Relaxed surfaces of RhIr3 (Pm-3m)

Miller indices refer to the conventional cell with roughly a = 3.8 Å. A slab's termination, or an adsorbate's site, needn't be the most stable one. Unless it was free, the lattice is the bulk crystal's, which may come from another functional.

A (111) slab (12 Ir and 4 Rh atoms), relaxed in RPBE:
16
Lattice="5.4818 0 0 2.7409 4.7473 0 0 0 21.0538" pbc="T T F"
Ir 1.368 0.79 7.228
Ir 4.114 0.79 7.228
Ir 2.741 3.168 7.228
Rh 5.482 3.165 7.218
Rh 2.741 1.582 9.434
Ir 5.482 1.584 9.421
Ir 4.113 3.955 9.421
Ir 6.851 3.955 9.421
Rh 0 0 11.619
Ir 4.113 2.375 11.632
Ir 6.851 2.375 11.632
Ir 5.482 4.745 11.632
Ir 1.373 0.793 13.826
Ir 4.109 0.793 13.826
Ir 2.741 3.162 13.826
Rh 5.482 3.165 13.836

A (111) slab with N added as an adsorbate (12 Ir, 1 N and 4 Rh atoms), relaxed in RPBE with the first 8 atoms held:
17
Lattice="5.4818 0 0 2.7409 4.7473 0 0 0 21.0538" pbc="T T F"
Ir 1.368 0.79 5.978
Ir 4.114 0.79 5.978
Ir 2.741 3.168 5.978
Rh 5.482 3.165 5.968
Rh 2.741 1.582 8.184
Ir 5.482 1.584 8.171
Ir 4.113 3.955 8.171
Ir 6.851 3.955 8.171
Rh 0 0 10.333
Ir 4.116 2.377 10.387
Ir 6.847 2.377 10.387
Ir 5.482 4.741 10.387
Ir 1.418 0.819 12.649
Ir 4.064 0.819 12.649
Ir 2.741 3.11 12.65
Rh 5.482 3.165 12.589
N 0 0.001 13.737

A (111) slab with N added as an adsorbate (12 Ir, 1 N and 4 Rh atoms), relaxed in RPBE with the first 8 atoms held:
17
Lattice="5.4818 0 0 2.7409 4.7473 0 0 0 21.0538" pbc="T T F"
Ir 1.368 0.79 5.978
Ir 4.114 0.79 5.978
Ir 2.741 3.168 5.978
Rh 5.482 3.165 5.968
Rh 2.741 1.582 8.184
Ir 5.482 1.584 8.171
Ir 4.113 3.955 8.171
Ir 6.851 3.955 8.171
Rh 0 0 10.372
Ir 4.116 2.376 10.371
Ir 6.848 2.376 10.371
Ir 5.482 4.742 10.371
Rh 5.482 3.165 12.58
Ir 1.33 0.768 12.673
Ir 4.152 0.768 12.673
Ir 2.741 3.212 12.673
N 2.741 1.582 13.795

A (111) slab with O added as an adsorbate (12 Ir, 1 O and 4 Rh atoms), relaxed in RPBE with the first 8 atoms held:
17
Lattice="5.4818 0 0 2.7409 4.7473 0 0 0 21.0538" pbc="T T F"
Ir 1.368 0.79 5.978
Ir 4.114 0.79 5.978
Ir 2.741 3.168 5.978
Rh 5.482 3.165 5.968
Rh 2.741 1.582 8.184
Ir 5.482 1.584 8.171
Ir 4.113 3.955 8.171
Ir 6.851 3.955 8.171
Rh 0 0 10.39
Ir 4.115 2.376 10.373
Ir 6.849 2.376 10.373
Ir 5.482 4.743 10.373
Ir 1.324 0.764 12.641
Ir 4.158 0.764 12.641
Ir 2.741 3.219 12.641
Rh 5.482 3.165 12.59
O 2.741 1.582 13.891

A (111) slab with O added as an adsorbate (12 Ir, 1 O and 4 Rh atoms), relaxed in RPBE with the first 8 atoms held:
17
Lattice="5.4818 0 0 2.7409 4.7473 0 0 0 21.0538" pbc="T T F"
Ir 1.368 0.79 5.978
Ir 4.114 0.79 5.978
Ir 2.741 3.168 5.978
Rh 5.482 3.165 5.968
Rh 2.741 1.582 8.184
Ir 5.482 1.584 8.171
Ir 4.113 3.955 8.171
Ir 6.851 3.955 8.171
Rh 0 0 10.347
Ir 4.113 2.375 10.373
Ir 6.851 2.375 10.373
Ir 5.482 4.746 10.373
Ir 1.434 0.828 12.644
Ir 4.048 0.828 12.644
Ir 2.741 3.091 12.644
Rh 5.482 3.165 12.575
O 0 0 13.84
